Relaxed surfaces of Pr2PdGa7 (P-4m2)

Miller indices refer to the conventional cell with roughly a = 4.3 Å, c = 10.5 Å. A slab's termination, or an adsorbate's site, needn't be the most stable one. Unless it was free, the lattice is the bulk crystal's, which may come from another functional.

A (112) slab (28 Ga, 4 Pd and 8 Pr atoms), relaxed in PBEsol:
40
Lattice="6.0085 0 0 0 12.136 0 0 0 24.6552" pbc="T T F"
Ga 4.519 0.194 7.95
Ga 4.519 6.4 7.889
Ga 0.219 4.593 8.197
Ga 2.8 4.581 8.173
Ga 0.366 10.617 8.192
Ga 4.526 2.661 8.428
Pr 1.524 1.522 8.521
Pr 1.541 7.575 8.508
Ga 4.582 8.784 8.622
Pd 2.879 10.645 8.614
Ga 1.491 5.138 10.501
Ga 1.352 11.138 10.554
Ga 3.111 3.145 10.796
Ga 5.87 3.146 10.802
Ga 3.127 9.223 10.805
Pd 5.78 9.21 10.873
Pr 4.45 0.139 11.087
Pr 4.495 6.178 11.106
Ga 1.476 1.274 11.627
Ga 1.457 7.431 11.633
Ga 4.48 3.425 13.028
Ga 4.462 9.404 13.022
Pr 1.491 10.657 13.549
Pr 1.446 4.56 13.568
Pd 2.776 7.625 13.783
Ga 0.107 1.554 13.859
Ga 2.866 1.553 13.854
Ga 0.123 7.612 13.851
Ga 4.357 5.697 14.101
Ga 4.495 11.697 14.154
Pd 5.883 6.19 16.041
Ga 1.577 8.05 16.033
Pr 4.528 3.177 16.134
Pr 4.545 9.26 16.147
Ga 1.522 2.038 16.227
Ga 3.224 0.106 16.459
Ga 5.804 0.118 16.482
Ga 3.37 6.218 16.463
Ga 1.515 4.505 16.706
Ga 1.515 10.434 16.766

A (100) slab (21 Ga, 3 Pd and 6 Pr atoms), relaxed in PBEsol with the first 10 atoms held:
30
Lattice="4.2487 0 0 0 10.5442 0 0 0 26.1817" pbc="T T F"
Pd 0 0 12.029
Pr 2.124 2.629 12.029
Ga 0 5.272 12.029
Ga 2.124 6.737 12.029
Ga 2.124 9.185 12.029
Ga 2.124 0 14.153
Ga 0 1.359 14.153
Ga 0 3.807 14.153
Ga 2.124 5.272 14.153
Pr 0 7.915 14.153
Ga 2.124 9.29 7.413
Ga 0 5.148 7.49
Ga 2.124 6.662 7.593
Pr 2.124 2.628 7.948
Pd 0 10.467 8.006
Ga 2.124 5.352 9.8
Ga 2.124 10.5 9.833
Ga 0 3.891 9.857
Pr 0 7.926 9.861
Ga 0 1.418 9.984
Pd 0 10.465 16.153
Pr 2.124 2.592 16.32
Ga 2.124 6.654 16.334
Ga 2.124 9.165 16.321
Ga 0 5.159 16.411
Ga 0 1.164 18.336
Pr 0 7.941 18.3
Ga 0 3.782 18.582
Ga 2.124 10.357 18.632
Ga 2.124 5.323 18.672

A (103) slab (28 Ga, 4 Pd and 8 Pr atoms), relaxed in PBEsol with the first 20 atoms held:
40
Lattice="4.2487 0 0 0 16.5421 0 0 0 25.0386" pbc="T T F"
Ga 0 0.087 10.488
Ga 2.124 8.358 10.488
Ga 0 14.058 10.714
Ga 2.124 5.855 10.795
Pr 0 3.408 11.171
Pr 2.124 11.67 11.16
Ga 0 9.224 11.535
Ga 2.124 1.02 11.617
Pd 0 6.721 11.842
Ga 2.124 14.992 11.842
Ga 2.124 5.084 13.196
Ga 0 13.355 13.196
Ga 0 10.785 13.422
Ga 2.124 2.581 13.503
Pr 0 0.135 13.879
Pr 2.124 8.397 13.868
Ga 0 5.95 14.243
Ga 2.124 14.289 14.325
Pd 0 3.447 14.55
Ga 2.124 11.718 14.55
Ga 0 0.776 7.818
Ga 0 3.347 7.853
Ga 2.124 8.907 7.965
Ga 2.124 11.431 8.137
Ga 0 12.721 8.51
Pr 0 6.728 8.6
Pr 2.124 15.06 8.622
Ga 2.124 4.438 8.693
Ga 2.124 1.807 9.102
Pd 0 10.091 9.05
Ga 0 9.974 15.934
Ga 2.124 1.698 16.019
Ga 0 7.367 16.361
Pr 0 13.26 16.397
Pr 2.124 5.083 16.47
Ga 2.124 15.557 16.65
Pd 0 0.306 16.769
Ga 0 2.872 17.006
Ga 2.124 8.45 17.231
Ga 2.124 11.014 17.221
